Relaxed crystal structures

In5S5Br (Pmn21), relaxed in r2SCAN+rVV10:
{"group": "Pmn2_1", "cell": {"a": 3.938, "b": 9.093, "c": 14.883}, "sites": [["In", "2a", 0, 0.0206, 0], ["In", "2a", 0, 0.3142, 0.0457], ["In", "2a", 0, 0.3867, 0.6474], ["In", "2a", 0, 0.6375, 0.8527], ["In", "2a", 0, 0.8952, 0.2711], ["S", "2a", 0, 0.0688, 0.4065], ["S", "2a", 0, 0.2716, 0.8102], ["S", "2a", 0, 0.4389, 0.1992], ["S", "2a", 0, 0.5278, 0.4947], ["S", "2a", 0, 0.7986, 0.1058], ["Br", "2a", 0, 0.9019, 0.7023]]}

TlIn4S5Br (Pmn21), relaxed in r2SCAN+rVV10:
{"group": "Pmn2_1", "cell": {"a": 3.939, "b": 9.106, "c": 14.954}, "sites": [["In", "2a", 0, 0.0212, 0], ["In", "2a", 0, 0.3142, 0.046], ["In", "2a", 0, 0.3877, 0.6477], ["Tl", "2a", 0, 0.6418, 0.8575], ["In", "2a", 0, 0.8956, 0.2691], ["S", "2a", 0, 0.0661, 0.406], ["S", "2a", 0, 0.27, 0.8086], ["S", "2a", 0, 0.4398, 0.1975], ["S", "2a", 0, 0.5286, 0.4951], ["S", "2a", 0, 0.7982, 0.1042], ["Br", "2a", 0, 0.9024, 0.7012]]}

InAlS2 (Cc), relaxed in r2SCAN+rVV10:
{"group": "Cc", "cell": {"a": 10.176, "b": 10.207, "c": 15.213, "beta": 93.77}, "sites": [["In", "4a", 0.478, 0.1881, 0.108], ["In", "4a", 0.5306, 0.8667, 0.8893], ["In", "4a", 0.2903, 0.1287, 0.6378], ["In", "4a", 0.8301, 0.9336, 0.4208], ["Al", "4a", 0.4127, 0.2274, 0.8551], ["Al", "4a", 0.6444, 0.7705, 0.1854], ["Al", "4a", 0.1639, 0.0235, 0.3573], ["Al", "4a", 0.8954, 0.976, 0.6878], ["S", "4a", 0.0253, 0.8926, 0.2758], ["S", "4a", 0.023, 0.4031, 0.2662], ["S", "4a", 0.2723, 0.3881, 0.0993], ["S", "4a", 0.803, 0.5978, 0.944], ["S", "4a", 0.2831, 0.1435, 0.2686], ["S", "4a", 0.7689, 0.8501, 0.7708], ["S", "4a", 0.5023, 0.3464, 0.5971], ["S", "4a", 0.5368, 0.6404, 0.445]]}

In3GaSeS3 (Pm), relaxed in r2SCAN+rVV10:
{"group": "Pm", "cell": {"a": 4.59, "b": 3.917, "c": 10.519, "beta": 90.13}, "sites": [["Ga", "1a", 0.135, 0, 0.119], ["In", "1a", 0.9014, 0, 0.8863], ["In", "1b", 0.6446, 0.5, 0.3773], ["In", "1b", 0.3941, 0.5, 0.6164], ["S", "1a", 0.9884, 0, 0.3313], ["S", "1a", 0.0474, 0, 0.6519], ["Se", "1b", 0.4655, 0.5, 0.1407], ["S", "1b", 0.553, 0.5, 0.8437]]}

In3GaS4 (Pm), relaxed in r2SCAN:
{"group": "Pm", "cell": {"a": 4.771, "b": 3.873, "c": 10.388, "beta": 90.74}, "sites": [["Ga", "1a", 0.14, 0, 0.119], ["In", "1a", 0.9025, 0, 0.8858], ["In", "1b", 0.6321, 0.5, 0.3708], ["In", "1b", 0.3928, 0.5, 0.6143], ["S", "1a", 0.9632, 0, 0.3265], ["S", "1a", 0.0588, 0, 0.6519], ["S", "1b", 0.4262, 0.5, 0.146], ["S", "1b", 0.5673, 0.5, 0.843]]}

In3GaS4 (P21/m), relaxed in r2SCAN+rVV10:
{"group": "P2_1/m", "cell": {"a": 4.579, "b": 7.732, "c": 10.41, "beta": 90.53}, "sites": [["Ga", "2e", 0.1475, 0.25, 0.1289], ["In", "2e", 0.8961, 0.25, 0.8982], ["In", "4f", 0.6223, -0.0005, 0.3789], ["S", "2e", 0.9755, 0.25, 0.3387], ["S", "2e", 0.0312, 0.25, 0.6611], ["S", "4f", 0.4499, 0.0071, 0.1495]]}

In3GaSeS3 (P21/m), relaxed in r2SCAN+rVV10:
{"group": "P2_1/m", "cell": {"a": 4.639, "b": 7.819, "c": 10.481, "beta": 91.01}, "sites": [["Ga", "2e", 0.14, 0.25, 0.1307], ["In", "2e", 0.882, 0.25, 0.9033], ["In", "4f", 0.6152, 0.0035, 0.3783], ["S", "2e", 0.9683, 0.25, 0.338], ["Se", "2e", 0.0194, 0.25, 0.6585], ["S", "4f", 0.4445, 0.0114, 0.1492]]}

In6Ga2SeS7 (Pm), relaxed in r2SCAN+rVV10:
{"group": "Pm", "cell": {"a": 4.607, "b": 7.777, "c": 10.449, "beta": 90.75}, "sites": [["Ga", "1a", 0.144, 0, 0.131], ["Ga", "1b", 0.8561, 0.5, 0.8716], ["In", "1a", 0.885, 0, 0.9032], ["In", "1b", 0.1066, 0.5, 0.1017], ["In", "2c", 0.6238, 0.2521, 0.3779], ["In", "2c", 0.3872, 0.2552, 0.6209], ["S", "1a", 0.9714, 0, 0.3387], ["S", "1b", 0.0278, 0.5, 0.6624], ["Se", "1a", 0.0193, 0, 0.6572], ["S", "1b", 0.9683, 0.5, 0.3374], ["S", "2c", 0.4454, 0.2418, 0.15], ["S", "2c", 0.5508, 0.2601, 0.8514]]}

In6Ga2SeS7 (R3m), relaxed in r2SCAN+rVV10:
{"group": "R3m", "cell": {"a": 7.639, "c": 24.356}, "sites": [["Ga", "3a", 0, 0, 0.0515], ["Ga", "3a", 0, 0, 0.9484], ["In", "9b", 0.5032, 0.4968, 0.0562], ["In", "9b", 0.5042, 0.4958, 0.9427], ["S", "9b", 0.1557, 0.8443, 0.0987], ["S", "9b", 0.1558, 0.8442, 0.9009], ["Se", "3a", 0, 0, 0.7822], ["S", "3a", 0, 0, 0.5559]]}

In6Ga2SeS7 (P1), relaxed in r2SCAN+rVV10:
{"group": "P1", "cell": {"a": 4.59, "b": 7.784, "c": 10.462, "alpha": 90.07, "beta": 90.29, "gamma": 89.94}, "sites": [["Ga", "1a", 0.144, 0.253, 0.128], ["Ga", "1a", 0.8542, 0.7458, 0.8696], ["In", "1a", 0.8985, 0.2497, 0.8967], ["In", "1a", 0.0965, 0.7422, 0.1013], ["In", "1a", 0.6376, 0.9957, 0.3838], ["In", "1a", 0.6218, 0.4974, 0.3779], ["In", "1a", 0.3801, -0.0027, 0.6221], ["In", "1a", 0.3809, 0.4963, 0.6203], ["S", "1a", 0.9794, 0.2494, 0.3385], ["S", "1a", 0.0304, 0.7467, 0.6612], ["S", "1a", 0.0373, 0.2474, 0.6607], ["S", "1a", 0.9735, 0.7434, 0.3396], ["Se", "1a", 0.4684, 0.0017, 0.1456], ["S", "1a", 0.4504, 0.4908, 0.149], ["S", "1a", 0.5586, 0.9906, 0.8484], ["S", "1a", 0.552, 0.5047, 0.8487]]}
